Relaxed point defects in TiMn2O6 (Pnnm)

Each is one defect in a periodic cell, named by the atoms that it adds and removes. Nearby atoms may have rearranged, and its site needn't be the most stable one. Unless it was free, the lattice is the bulk crystal's, which may come from another functional.

One O vacancy (Mn28O83Ti14, net moment 2 μB), relaxed in r2SCAN:
125
Lattice="0 -8.9199 -2.8934 0 4.46 -8.6802 13.3768 -13.3799 0" pbc="T T T"
O 12.531 -16.91 -10.18
O 0.938 -5.284 -10.184
Mn 11.104 -15.619 -10.138
O 9.799 -14.277 -10.131
O 8.093 -12.558 -10.137
O 12.453 -12.496 -10.121
Ti 6.687 -11.141 -10.127
O 5.315 -9.727 -10.106
O 3.589 -8.005 -10.104
Mn 2.278 -6.672 -10.147
Mn 2.322 -2.167 -10.062
O 11.962 -14.784 -8.685
Mn 8.946 -13.405 -8.684
Ti 13.375 -13.407 -8.687
O 10.227 -12.056 -8.684
O 11.903 -10.377 -8.683
O 7.6 -10.262 -8.677
Ti 13.172 -9.124 -8.686
Mn 4.43 -8.899 -8.669
Mn 8.953 -8.943 -8.681
O 5.795 -7.579 -8.677
O 10.272 -7.591 -8.686
O 3.127 -5.791 -8.711
O 7.602 -5.807 -8.687
Ti 0.054 -4.393 -8.681
Mn 4.423 -4.436 -8.705
O 5.783 -3.106 -8.693
Mn 4.42 0.017 -8.654
O 1.399 1.397 -8.685
O 1.428 -3.045 -8.635
O 3.165 -1.273 -8.541
Mn 2.288 -6.659 -7.286
O 0.897 -5.345 -7.264
O 5.315 -5.262 -7.269
O 3.6 -3.541 -7.254
O 12.477 -16.949 -7.243
Mn 11.101 -15.63 -7.238
O 9.802 -14.275 -7.237
O 8.095 -12.558 -7.232
O 12.451 -12.505 -7.238
Ti 6.68 -11.157 -7.235
Mn 11.06 -11.209 -7.193
O 9.801 -9.82 -7.23
O 5.283 -9.749 -7.225
O 8.105 -8.09 -7.237
O 3.566 -8.036 -7.244
Ti 6.681 -6.684 -7.238
Mn 2.296 -2.2 -7.193
O 0.894 -0.891 -7.218
O 3.173 -5.742 -5.939
O 11.968 -19.233 -5.79
O 10.258 -16.492 -5.791
O 11.963 -14.773 -5.792
O 7.585 -14.718 -5.794
Mn 8.944 -13.411 -5.789
Ti 13.373 -13.371 -5.793
O 5.776 -12.058 -5.789
O 10.249 -12.046 -5.772
O 3.124 -10.279 -5.783
O 7.594 -10.264 -5.79
O 11.963 -10.323 -5.807
Mn 4.408 -8.913 -5.782
Mn 8.957 -8.935 -5.789
O 5.769 -7.577 -5.793
O 10.271 -7.589 -5.798
O 1.427 -7.506 -5.844
O 7.582 -5.806 -5.785
Ti 0.012 -4.471 -5.784
Mn 4.422 -4.445 -5.822
O 1.418 -3.077 -5.772
O 5.799 -3.111 -5.789
O 3.131 -1.343 -5.758
O 1.396 1.415 -5.82
O 12.475 -16.939 -4.357
Mn 11.118 -15.609 -4.35
O 5.288 -9.753 -4.354
Mn 2.321 -6.629 -4.417
O 9.809 -14.268 -4.344
O 8.102 -12.554 -4.344
O 12.479 -12.484 -4.328
Ti 6.687 -11.156 -4.348
Mn 11.118 -11.15 -4.337
O 9.813 -9.804 -4.342
O 3.538 -8.069 -4.325
O 8.099 -8.088 -4.346
Ti 6.669 -6.691 -4.347
O 0.865 -5.386 -4.324
O 5.257 -5.307 -4.348
O 3.554 -3.595 -4.345
Mn 2.273 -2.23 -4.329
O 0.901 -0.89 -4.334
O 11.939 -19.215 -2.898
Ti 13.362 -17.827 -2.897
O 10.25 -16.506 -2.914
O 11.964 -14.781 -2.881
O 7.596 -14.715 -2.902
Mn 8.964 -13.393 -2.897
O 5.799 -12.033 -2.899
O 10.274 -12.043 -2.89
O 3.148 -10.292 -2.905
O 7.598 -10.259 -2.901
Mn 4.432 -8.916 -2.902
Mn 8.956 -8.932 -2.899
O 5.783 -7.585 -2.897
O 3.077 -5.844 -2.899
Mn 4.399 -4.467 -2.898
O 1.394 -3.056 -2.882
Ti 0.063 0.053 -2.902
Mn 11.059 -15.667 -1.493
O 9.8 -14.28 -1.456
Ti 6.693 -11.152 -1.459
O 9.805 -9.813 -1.455
O 5.295 -9.749 -1.451
O 3.544 -8.062 -1.48
O 8.096 -8.093 -1.452
O 0.864 -5.383 -1.468
O 8.107 -12.552 -1.448
O 12.535 -12.451 -1.407
Mn 11.108 -11.159 -1.446
Ti 6.68 -6.679 -1.447
O 5.257 -5.304 -1.444
O 3.55 -3.596 -1.445
Mn 2.279 -2.224 -1.442
O 0.939 -0.831 -1.403
Mn 8.944 -8.948 -0.009
